Relaxed point defects in W2SrPbO8 (I-4)

Each is one defect in a periodic cell, named by the atoms that it adds and removes. Nearby atoms may have rearranged, and its site needn't be the most stable one. Unless it was free, the lattice is the bulk crystal's, which may come from another functional.

F in place of one O atom (FO39Pb5Sr5W10, charge -1), loosely relaxed in r2SCAN+rVV10:
60
Lattice="-8.1454 -2.7151 5.9416 -8.1454 -2.7151 -5.9416 2.7151 -8.1454 5.9416" pbc="T T T"
W -8.085 -2.8 -5.65
O -7.004 -4.629 -4.041
Pb -5.714 -2.605 -3.159
W -8.192 -5.471 -2.98
O -7.334 -6.677 -1.97
O -8.927 -4.184 -1.981
O -4.608 -6.662 -1.065
O -10.008 -6.714 -1.013
O -6.233 -4.111 -1.027
O -11.632 -4.215 -0.926
O -5.852 -9.426 -0.506
W -5.427 -5.403 -0.081
Sr -2.716 -2.695 -0.067
Sr -8.084 -8.165 0.032
W -10.81 -5.482 0.028
Sr -8.163 -2.741 0.013
F -14.184 -5.042 0.275
O -6.663 -6.215 0.915
O -9.557 -4.647 0.997
O -4.176 -4.649 0.96
O -1.412 -0.795 1.04
O -11.996 -6.337 1.061
O -4.154 -7.532 1.934
O -4.13 -1.981 1.869
O -12.187 -8.98 1.99
O -9.587 -7.374 1.951
O -1.324 -3.554 1.985
O -6.727 -3.483 1.979
O -6.898 -8.858 2.16
W -10.888 -8.127 2.927
W -5.405 -2.694 2.901
Pb -8.167 -10.861 2.967
W -5.468 -8.161 2.991
Pb -2.765 -5.457 2.969
Pb -8.104 -5.363 3.091
O -10.084 -9.363 3.945
O -6.095 -6.756 3.908
O -10.108 -3.998 3.895
O -4.651 -3.942 3.948
O -11.626 -6.888 3.97
O -0.684 -6.856 3.979
O -4.714 -9.331 4.116
O -1.922 -9.346 4.909
O -7.361 -9.384 5.02
O -8.91 -6.875 5.003
O -3.48 -6.821 5
O -7.417 -4.118 5.112
Sr -10.862 -10.848 5.855
W -2.72 -8.135 5.949
Sr -5.42 -5.37 5.949
W -8.157 -8.139 6.016
O -3.986 -8.964 6.919
O -1.449 -7.358 6.949
O -9.45 -8.955 6.961
O -6.883 -7.328 6.988
O -9.495 -11.615 7.889
O -6.909 -10.103 7.876
W -8.186 -10.875 8.867
Pb -5.386 -8.153 8.927
O -3.386 -9.461 9.727

F in place of one O atom (FO39Pb5Sr5W10, charge -3, atomic moments summing to 1.8 μB), loosely relaxed in r2SCAN+rVV10:
60
Lattice="-8.1454 -2.7151 5.9416 -8.1454 -2.7151 -5.9416 2.7151 -8.1454 5.9416" pbc="T T T"
O -9.085 -3.736 -4.531
W -8.189 -5.329 -3.124
Pb -5.358 -2.754 -3.024
O -7.423 -6.627 -2.058
O -9.02 -4.222 -1.906
O -10.128 -6.803 -1.058
O -4.598 -6.604 -1.135
O -11.737 -4.177 -1.054
O -6.245 -4.051 -0.971
O -5.933 -9.135 -0.696
W -10.877 -5.461 -0.134
W -5.447 -5.394 -0.091
Sr -8.161 -8.096 -0.043
Sr -2.664 -2.707 0.02
O -9.584 -4.696 0.817
O -12.108 -6.236 0.911
O -6.677 -6.234 0.882
O -4.18 -4.657 0.93
O -6.743 -8.994 1.937
O -9.644 -7.397 1.948
O -4.217 -7.448 1.91
O -1.279 -3.63 1.932
O -4.077 -2.014 1.944
O -12.144 -8.926 1.975
O -14.813 -7.452 2.024
O -6.746 -3.477 1.957
Pb -8.096 -10.972 2.923
W -5.486 -8.187 2.937
W -5.426 -2.709 2.924
W -10.882 -8.166 2.978
Pb -2.659 -5.481 2.958
Pb -8.428 -5.183 2.998
O -4.682 -9.474 3.886
O -10.057 -9.39 4.002
O -6.269 -6.956 3.968
O -11.645 -6.855 3.958
O -4.683 -3.991 3.957
O -1.08 -7.01 4.209
O -1.745 -9.423 4.734
O -7.35 -9.484 4.92
O -8.98 -6.844 4.886
O -3.617 -6.818 4.911
O -7.428 -3.926 4.924
O 0.789 -8.657 4.981
W -2.554 -8.063 5.693
W -8.192 -8.171 5.821
Sr -10.917 -10.905 5.893
Sr -5.439 -10.836 5.94
W 2.412 -8.149 5.854
Sr -5.497 -5.427 5.887
O -3.768 -8.978 6.627
F -12.156 -12.877 6.811
O -9.435 -8.978 6.812
O -6.915 -7.458 6.839
O -1.441 -7.345 6.9
O -9.447 -11.66 7.92
O -6.843 -10.411 8.271
Pb -5.531 -8.141 9.019
W -8.251 -11.066 9.15
O -3.452 -9.475 9.748

F in place of one O atom (FO39Pb5Sr5W10, charge -2, atomic moments summing to 0.9 μB), loosely relaxed in r2SCAN+rVV10:
60
Lattice="-8.1454 -2.7151 5.9416 -8.1454 -2.7151 -5.9416 2.7151 -8.1454 5.9416" pbc="T T T"
O -9.1 -3.721 -4.531
W -8.198 -5.339 -3.102
Pb -5.36 -2.739 -3.025
O -7.456 -6.64 -2.077
O -8.961 -4.218 -1.909
O -10.131 -6.781 -1.071
O -4.602 -6.611 -1.128
O -11.73 -4.192 -1.07
O -6.236 -4.069 -0.973
O -5.959 -9.136 -0.701
W -10.89 -5.464 -0.119
W -5.429 -5.394 -0.077
Sr -8.17 -8.098 -0.018
Sr -2.668 -2.706 0
O -9.586 -4.689 0.812
O -12.122 -6.245 0.916
O -6.669 -6.231 0.884
O -4.167 -4.658 0.948
O -6.742 -8.988 1.948
O -4.204 -7.437 1.922
O -1.262 -3.59 1.906
O -6.714 -3.455 1.93
O -4.099 -2.034 1.94
O -12.153 -8.931 1.982
O -14.862 -7.469 2.006
O -9.656 -7.381 1.958
Pb -8.107 -10.933 2.906
W -5.48 -8.182 2.941
W -5.429 -2.711 2.929
W -10.891 -8.166 2.984
Pb -2.647 -5.518 2.961
Pb -8.422 -5.221 2.987
O -4.675 -9.463 3.897
O -10.061 -9.395 3.998
O -6.262 -6.951 3.969
O -11.655 -6.861 3.968
O -4.713 -3.987 3.965
O -1.054 -6.996 4.206
O -1.757 -9.406 4.727
O -7.356 -9.487 4.903
O -8.967 -6.853 4.882
O -3.602 -6.817 4.9
O -7.443 -3.929 4.906
O 0.786 -8.666 4.973
W -2.556 -8.06 5.699
W -8.187 -8.181 5.819
W 2.406 -8.157 5.837
Sr -10.905 -10.907 5.91
Sr -5.433 -10.819 5.943
Sr -5.498 -5.444 5.893
O -3.76 -8.959 6.648
F -12.179 -12.875 6.811
O -9.43 -8.976 6.82
O -6.91 -7.473 6.838
O -1.441 -7.345 6.904
O -9.438 -11.673 7.921
O -6.837 -10.392 8.264
Pb -5.51 -8.152 9.04
W -8.239 -11.055 9.14
O -3.447 -9.491 9.766

F in place of one O atom (FO39Pb5Sr5W10, atomic moments summing to 0.9 μB), loosely relaxed in r2SCAN+rVV10:
60
Lattice="-8.1454 -2.7151 5.9416 -8.1454 -2.7151 -5.9416 2.7151 -8.1454 5.9416" pbc="T T T"
W -8.219 -2.827 -5.786
O -7.059 -4.467 -4.087
W -8.177 -5.401 -3.012
Pb -5.357 -2.693 -2.938
O -7.301 -6.601 -2.012
O -8.956 -4.172 -1.975
O -10.026 -6.72 -1.007
O -4.613 -6.68 -1.009
O -11.657 -4.189 -0.985
O -6.187 -4.119 -0.978
O -6.086 -9.535 -0.755
Sr -8.092 -8.154 0.003
W -10.835 -5.455 -0.018
W -5.433 -5.435 -0.016
Sr -2.747 -2.768 -0.025
Sr -8.138 -2.735 0
O -1.506 -0.867 0.924
O -12.064 -6.265 1.002
O -6.697 -6.233 0.963
O -4.165 -4.683 1
O -9.592 -4.635 0.97
O -9.566 -7.39 1.938
O -4.149 -1.97 1.94
O -6.634 -9.004 1.997
O -12.148 -8.939 1.97
O -4.162 -7.476 1.965
O -6.703 -3.493 1.994
O -1.315 -3.52 1.999
Pb -8.175 -10.885 2.946
W -10.856 -8.137 2.925
W -5.423 -8.169 3.021
Pb -8.119 -5.38 3.043
Pb -2.705 -5.438 2.994
W -5.415 -2.713 2.967
O -11.579 -12.245 3.905
O -10.075 -9.382 3.945
O -11.62 -6.847 3.917
O -10.103 -3.99 3.921
O -4.613 -9.442 3.991
O -6.191 -6.851 3.973
O -0.707 -6.854 3.966
O -4.643 -3.974 3.989
O -1.91 -9.416 4.949
O -3.518 -6.897 4.948
O -7.288 -9.354 4.959
O -8.934 -6.872 4.975
O -7.372 -4.067 5.06
Sr -10.811 -10.798 5.894
W -2.721 -8.157 5.94
W -8.109 -8.116 5.961
Sr -5.43 -5.405 5.956
F -11.903 -12.847 6.633
O -3.986 -8.953 6.924
O -9.363 -8.946 6.936
O -1.469 -7.344 6.928
O -6.885 -7.283 6.975
O -9.448 -11.615 7.911
O -6.848 -10.091 7.895
W -8.139 -10.854 8.878
Pb -5.406 -8.184 8.955

F in place of one O atom (FO111Pb14Sr14W28, charge +1), relaxed in r2SCAN+rVV10:
168
Lattice="0 -5.4303 -11.8833 -2.7151 13.5757 -5.9416 13.5757 -2.7151 5.9416" pbc="T T T"
O -1.659 6.488 -15.964
W 2.711 5.433 -14.853
Pb 0.149 8.14 -14.734
O 3.474 4.15 -13.87
O 1.96 6.713 -13.831
O -1.854 9.576 -13.817
O 0.806 -1.289 -12.861
O -0.805 1.245 -12.855
O 0.792 4.176 -12.867
O 6.21 4.167 -12.87
O -0.788 6.729 -12.878
O 4.633 6.696 -12.872
W -0.004 -0.029 -11.88
Sr 2.705 2.709 -11.884
W -0.001 5.449 -11.89
W 5.42 5.431 -11.879
Sr 2.743 8.155 -11.849
W 10.762 5.414 -11.668
O 9.374 4.59 -10.953
F 1.487 -4.579 -10.94
O 4.173 -0.781 -10.892
O 1.265 0.757 -10.894
O 6.694 0.796 -10.891
O 4.145 4.638 -10.903
O -1.274 4.656 -10.912
O 1.263 6.235 -10.896
O 6.677 6.237 -10.885
O -1.273 10.074 -10.882
O 4.176 -3.48 -9.905
O 1.375 -2.013 -9.876
O 6.718 -1.934 -9.903
O 4.142 1.941 -9.903
O 9.541 1.988 -9.895
O 1.266 3.48 -9.914
O 6.681 3.493 -9.901
O -1.273 7.391 -9.9
O 4.164 7.375 -9.903
O 1.266 8.934 -9.897
W 0.082 -2.789 -8.93
W 5.447 -2.707 -8.904
W 10.868 -2.712 -8.901
Pb 2.733 0.011 -8.896
Pb 8.141 0.001 -8.901
W -0.005 2.706 -8.917
W 5.412 2.711 -8.901
W 10.812 2.802 -8.947
Pb 2.699 5.433 -8.908
Pb 8.034 5.4 -8.867
W -0.009 8.168 -8.894
W 5.435 8.151 -8.909
O 11.672 1.566 -7.981
O 6.206 -3.992 -7.911
O 11.638 -3.991 -7.904
O 4.664 -1.442 -7.902
O 10.094 -1.435 -7.909
O 0.765 1.429 -7.921
O 6.195 1.443 -7.906
O -0.778 3.981 -7.921
O 4.644 3.989 -7.908
O 10.015 4.002 -7.892
O 0.765 6.893 -7.902
O 6.185 6.873 -7.894
O -0.786 9.442 -7.898
O 4.657 9.428 -7.924
O 8.95 6.868 -6.961
O 3.537 -3.986 -6.897
O 8.952 -3.986 -6.914
O 1.909 -1.457 -6.919
O 7.357 -1.45 -6.922
O 3.508 1.451 -6.922
O 8.95 1.46 -6.926
O 1.91 3.978 -6.924
O 7.325 3.985 -6.926
O 3.491 6.894 -6.926
O 1.898 9.434 -6.916
O -2.052 12.379 -6.781
Sr -0.012 -0.019 -5.961
Sr 10.874 0.028 -5.961
W 8.146 8.13 -5.968
Sr 10.86 -5.448 -5.936
W 2.711 -2.715 -5.929
W 8.161 -2.711 -5.934
Sr 5.433 0 -5.932
W 2.705 2.714 -5.936
W 8.145 2.722 -5.944
Sr -0.01 5.433 -5.945
Sr 5.401 5.432 -5.931
Sr 10.859 5.43 -5.928
W 2.691 8.157 -5.939
Sr -0.021 10.891 -5.923
O 9.437 -1.914 -4.959
O 1.432 1.915 -4.954
O 6.89 1.913 -4.957
O 9.405 3.523 -4.954
O 6.885 7.337 -4.975
O 9.416 8.926 -4.982
O 3.954 8.959 -4.955
O 12.341 -3.587 -4.936
O 6.903 -3.506 -4.936
O 3.959 -1.901 -4.939
O 3.966 3.515 -4.948
O 1.426 7.362 -4.945
O -1.475 9.019 -4.926
O 12.625 -6.479 -4.13
O 9.45 -4.677 -3.954
O 6.885 -0.771 -3.969
O 12.306 -0.777 -3.988
O 3.99 0.778 -3.968
O 9.43 0.782 -3.974
O 1.423 4.645 -3.966
O 6.874 4.646 -3.988
O 3.963 6.224 -3.986
O 9.424 6.219 -3.969
O 1.406 10.118 -3.951
O 6.845 10.089 -4.001
O 3.981 11.632 -3.968
O 1.413 -0.747 -3.947
Pb 5.422 -2.699 -2.961
Pb 10.863 -2.705 -2.984
W 2.702 0.026 -2.969
W 8.158 0.007 -2.976
Pb 0.006 2.708 -2.998
Pb 5.447 2.709 -2.982
Pb 10.866 2.722 -2.962
W 2.702 5.438 -2.985
W 8.144 5.423 -2.99
Pb -0.009 8.146 -2.974
Pb 10.83 8.15 -2.986
Pb 5.422 8.15 -2.991
O 12.776 -4.259 -2.056
O 8.931 -1.266 -1.976
O 1.947 1.303 -1.969
O 7.384 1.276 -1.974
O 3.506 4.184 -1.99
O 8.914 4.16 -1.983
O 1.931 6.7 -1.975
O 7.35 6.679 -1.991
O 8.871 9.539 -2.028
O 3.429 -1.252 -1.945
O 10.068 -4.171 -1
O 6.225 -1.262 -0.988
O 11.661 -1.271 -0.984
O 4.639 1.264 -0.986
O 10.076 1.27 -0.978
O 6.222 4.159 -0.983
O 11.658 4.197 -0.964
O 4.64 6.71 -0.985
O 10.049 6.714 -0.98
Sr 8.143 -2.709 -0.012
W 5.438 0.004 0.005
W 10.869 -0.001 0.003
Sr 8.157 2.723 0.002
Sr 2.801 2.78 -0.041
W 5.434 5.437 -0.006
W 10.86 5.467 0.015
Sr 8.078 8.104 -0.035
O 4.177 -0.794 0.999
O 9.604 -0.796 0.991
O 6.708 0.8 0.984
O 12.138 0.79 0.994
O 9.594 4.666 0.994
O 12.139 -1.966 1.97
O 9.595 1.952 1.982
O 12.13 3.496 1.974
W 10.843 -2.734 2.943
Pb 8.157 0.001 2.973
O 10.115 -1.464 3.978
O 12.803 -1.54 5.059

F in place of one O atom (FO39Pb5Sr5W10, charge +1), loosely relaxed in HSE06:
60
Lattice="-8.1454 -2.7151 5.9416 -8.1454 -2.7151 -5.9416 2.7151 -8.1454 5.9416" pbc="T T T"
O -7.078 -4.393 -4.079
W -8.177 -5.352 -3.003
Pb -5.286 -2.713 -2.853
O -7.319 -6.584 -2.045
O -8.975 -4.153 -1.96
O -10.059 -6.705 -0.983
O -4.646 -6.706 -0.974
O -11.663 -4.181 -0.987
O -6.207 -4.151 -0.979
Sr -8.136 -8.148 -0.025
W -5.453 -5.45 -0.007
W -10.853 -5.44 -0.009
Sr -2.744 -2.774 -0.005
Sr -8.146 -2.715 0.006
W -5.528 -10.879 0.213
F -3.956 -10.014 0.943
O -1.473 -0.837 0.945
O -6.707 -6.265 0.973
O -12.091 -6.242 0.989
O -4.195 -4.684 0.989
O -9.592 -4.647 0.971
O -6.383 -9.169 1.815
O -12.17 -8.895 1.96
O -9.55 -7.386 1.957
O -4.072 -7.43 2.012
O -6.728 -3.466 2
O -1.296 -3.456 2.002
O -4.157 -1.961 1.99
W -10.857 -8.145 2.912
Pb -8.175 -5.426 2.935
Pb -8.236 -10.907 3
W -5.353 -8.208 2.957
Pb -2.705 -5.427 2.989
W -5.446 -2.705 2.98
O -10.113 -9.409 3.917
O -6.235 -6.963 3.876
O -11.596 -6.885 3.936
O -10.147 -4.031 3.897
O -11.614 -12.28 3.965
O -4.578 -9.424 3.995
O -0.74 -6.879 3.966
O -4.721 -3.989 3.986
O -3.53 -6.884 4.948
O -7.341 -9.394 4.952
O -1.913 -9.412 4.988
O -8.912 -6.869 4.964
O 1.943 -6.976 5.069
O -7.484 -3.908 5.11
Sr -10.792 -10.774 5.904
W -8.106 -8.118 5.938
W -2.73 -8.135 5.937
Sr -5.455 -5.415 5.927
O -9.371 -8.896 6.921
O -3.987 -8.918 6.93
O -6.855 -7.298 6.925
O -1.496 -7.317 6.927
O -9.434 -11.602 7.889
O -6.859 -10.089 7.918
W -8.149 -10.862 8.883
Pb -5.409 -8.14 8.867

F in place of one O atom (FO39Pb5Sr5W10, atomic moments summing to 0.9 μB), loosely relaxed in HSE06:
60
Lattice="-8.1454 -2.7151 5.9416 -8.1454 -2.7151 -5.9416 2.7151 -8.1454 5.9416" pbc="T T T"
W -8.22 -2.822 -5.801
O -7.055 -4.479 -4.074
W -8.177 -5.4 -3.009
Pb -5.347 -2.694 -2.929
O -7.31 -6.601 -2.019
O -8.949 -4.172 -1.98
O -10.034 -6.716 -0.999
O -4.62 -6.677 -1.003
O -11.649 -4.191 -0.978
O -6.182 -4.123 -0.972
O -6.085 -9.531 -0.757
Sr -8.093 -8.152 0.005
W -10.835 -5.454 -0.015
W -5.432 -5.435 -0.017
Sr -2.742 -2.764 -0.022
Sr -8.138 -2.734 0.001
O -1.498 -0.856 0.917
O -12.063 -6.257 0.998
O -6.692 -6.229 0.956
O -4.167 -4.689 0.992
O -9.592 -4.643 0.964
O -9.57 -7.399 1.945
O -4.15 -1.979 1.946
O -6.633 -8.998 2.005
O -12.145 -8.928 1.973
O -4.163 -7.483 1.972
O -6.7 -3.484 2
O -1.311 -3.509 2.006
Pb -8.178 -10.888 2.942
W -10.856 -8.137 2.926
W -5.421 -8.171 3.02
Pb -8.115 -5.378 3.048
Pb -2.704 -5.433 2.995
W -5.413 -2.712 2.966
O -10.084 -9.381 3.94
O -11.612 -6.85 3.915
O -10.112 -3.991 3.912
O -4.622 -9.441 3.986
O -6.183 -6.857 3.965
O -0.699 -6.856 3.961
O -4.651 -3.972 3.98
O -7.299 -9.355 4.966
O -1.916 -9.413 4.955
O -8.928 -6.876 4.981
O -3.509 -6.899 4.95
O -7.378 -4.068 5.063
Sr -10.813 -10.802 5.894
W -2.721 -8.157 5.939
W -8.111 -8.118 5.961
Sr -5.434 -5.404 5.953
F -11.912 -12.855 6.635
O -9.365 -8.938 6.929
O -3.983 -8.945 6.916
O -1.473 -7.352 6.922
O -6.887 -7.293 6.966
O -9.446 -11.605 7.917
O -6.851 -10.1 7.903
W -8.142 -10.854 8.878
Pb -5.403 -8.183 8.955
O -3.427 -9.533 9.839

F in place of one O atom (FO39Pb5Sr5W10, charge -1), loosely relaxed in HSE06:
60
Lattice="-8.1454 -2.7151 5.9416 -8.1454 -2.7151 -5.9416 2.7151 -8.1454 5.9416" pbc="T T T"
W -8.099 -2.801 -5.682
O -6.98 -4.664 -4.017
Pb -5.724 -2.616 -3.175
W -8.189 -5.471 -2.971
O -7.35 -6.685 -1.976
O -8.918 -4.186 -1.982
O -4.623 -6.66 -1.055
O -10.024 -6.715 -1.004
O -6.225 -4.115 -1.013
O -11.624 -4.216 -0.925
O -5.85 -9.409 -0.499
W -5.425 -5.405 -0.072
Sr -2.716 -2.694 -0.068
Sr -8.085 -8.159 0.04
W -10.81 -5.477 0.029
Sr -8.162 -2.739 0.016
F -14.199 -5.023 0.272
O -6.656 -6.211 0.92
O -9.556 -4.653 0.984
O -4.17 -4.666 0.96
O -1.413 -0.788 1.033
O -11.998 -6.317 1.056
O -4.182 -7.56 1.925
O -4.129 -1.997 1.868
O -12.175 -8.965 1.991
O -9.59 -7.39 1.954
O -6.72 -3.468 1.986
O -1.323 -3.541 2.003
O -6.891 -8.852 2.157
Pb -8.161 -10.861 2.941
W -10.883 -8.124 2.931
W -5.4 -2.689 2.901
W -5.482 -8.151 2.995
Pb -2.749 -5.442 2.974
Pb -8.102 -5.336 3.133
O -10.095 -9.363 3.941
O -6.095 -6.767 3.931
O -10.123 -3.999 3.896
O -4.655 -3.938 3.937
O -11.613 -6.881 3.962
O -0.669 -6.857 3.98
O -4.729 -9.358 4.072
O -1.94 -9.349 4.915
O -7.363 -9.384 5.02
O -8.906 -6.878 5.01
O -3.478 -6.833 4.984
O -7.402 -4.142 5.121
Sr -10.86 -10.848 5.85
W -2.726 -8.134 5.94
W -8.154 -8.142 6.011
Sr -5.418 -5.366 5.953
O -3.993 -8.95 6.902
O -1.455 -7.372 6.938
O -9.44 -8.943 6.96
O -6.884 -7.346 6.979
O -9.498 -11.595 7.904
O -6.901 -10.119 7.894
W -8.186 -10.873 8.872
Pb -5.374 -8.138 8.929
O -3.379 -9.451 9.711

F in place of one O atom (FO39Pb5Sr5W10, charge -2, atomic moments summing to 1 μB), loosely relaxed in HSE06:
60
Lattice="-8.1454 -2.7151 5.9416 -8.1454 -2.7151 -5.9416 2.7151 -8.1454 5.9416" pbc="T T T"
O -9.134 -3.726 -4.554
W -8.195 -5.341 -3.112
Pb -5.357 -2.732 -3.015
O -7.473 -6.64 -2.089
O -8.94 -4.208 -1.934
O -10.14 -6.776 -1.063
O -4.621 -6.613 -1.116
O -11.712 -4.197 -1.059
O -6.226 -4.077 -0.966
O -5.973 -9.161 -0.708
W -10.887 -5.465 -0.113
W -5.433 -5.396 -0.067
Sr -8.171 -8.107 -0.022
Sr -2.675 -2.703 0.017
O -9.581 -4.689 0.802
O -12.119 -6.229 0.919
O -6.674 -6.225 0.883
O -4.174 -4.668 0.948
O -4.209 -7.449 1.917
O -1.265 -3.579 1.912
O -6.711 -3.446 1.934
O -4.102 -2.035 1.949
O -6.754 -8.969 1.958
O -12.145 -8.913 1.986
O -14.871 -7.468 1.999
O -9.649 -7.385 1.957
Pb -8.082 -10.937 2.883
W -5.486 -8.173 2.935
W -5.426 -2.712 2.927
W -10.885 -8.157 2.979
Pb -2.622 -5.539 2.98
Pb -8.442 -5.203 2.983
O -4.694 -9.452 3.886
O -10.077 -9.386 3.99
O -11.639 -6.854 3.957
O -6.247 -6.941 3.96
O -4.723 -3.977 3.966
O -1.059 -7.006 4.213
O -1.783 -9.423 4.745
O -7.367 -9.48 4.915
O -8.96 -6.845 4.889
O -3.591 -6.82 4.905
O -7.445 -3.963 4.911
O 0.766 -8.673 4.992
W -2.554 -8.062 5.699
W -8.187 -8.173 5.819
W 2.41 -8.183 5.814
Sr -10.895 -10.903 5.906
Sr -5.423 -10.818 5.931
Sr -5.494 -5.443 5.892
O -3.761 -8.948 6.644
F -12.171 -12.882 6.781
O -9.419 -8.966 6.82
O -6.913 -7.479 6.835
O -1.447 -7.351 6.901
O -9.437 -11.667 7.948
O -6.81 -10.408 8.274
W -8.227 -11.044 9.13
Pb -5.499 -8.146 9.062
O -3.446 -9.505 9.77

F in place of one O atom (FO39Pb5Sr5W10, charge -3, atomic moments summing to 1.9 μB), loosely relaxed in HSE06:
60
Lattice="-8.1454 -2.7151 5.9416 -8.1454 -2.7151 -5.9416 2.7151 -8.1454 5.9416" pbc="T T T"
O -9.098 -3.752 -4.564
W -8.181 -5.341 -3.167
Pb -5.373 -2.782 -3.019
O -7.403 -6.701 -2.076
O -9.044 -4.202 -1.934
O -4.616 -6.613 -1.104
O -10.144 -6.799 -1.046
O -11.724 -4.178 -1.048
O -6.234 -4.066 -0.958
O -5.963 -9.174 -0.698
W -10.854 -5.442 -0.134
W -5.462 -5.407 -0.073
Sr -8.158 -8.093 -0.049
Sr -2.667 -2.711 0.045
O -9.564 -4.681 0.817
O -12.079 -6.205 0.906
O -6.685 -6.225 0.909
O -4.204 -4.671 0.938
O -4.226 -7.467 1.889
O -6.737 -3.447 1.937
O -4.115 -2.032 1.943
O -6.753 -8.966 1.959
O -12.126 -8.906 1.978
O -9.621 -7.387 1.958
O -1.341 -3.657 1.969
O -14.761 -7.446 2.066
Pb -7.998 -11.002 2.931
W -5.489 -8.167 2.931
W -5.442 -2.707 2.92
W -10.867 -8.154 2.972
Pb -2.579 -5.479 2.965
Pb -8.447 -5.18 2.986
O -4.704 -9.459 3.873
O -11.629 -6.85 3.942
O -10.079 -9.373 4.008
O -6.245 -6.927 3.957
O -4.727 -3.964 3.959
O -1.063 -7.014 4.22
O -1.765 -9.425 4.737
O -7.363 -9.45 4.928
O -8.973 -6.838 4.887
O -3.602 -6.826 4.915
O -7.435 -3.977 4.908
O 0.774 -8.685 4.997
W -2.55 -8.063 5.692
W -8.203 -8.155 5.828
W 2.419 -8.19 5.809
Sr -10.906 -10.906 5.893
Sr -5.437 -10.843 5.895
Sr -5.482 -5.42 5.905
O -3.756 -8.971 6.623
F -12.142 -12.904 6.755
O -9.43 -8.978 6.809
O -6.936 -7.435 6.837
O -1.461 -7.344 6.897
O -9.433 -11.65 7.927
O -6.832 -10.408 8.275
W -8.242 -11.054 9.131
Pb -5.623 -8.047 9.066
O -3.448 -9.521 9.783
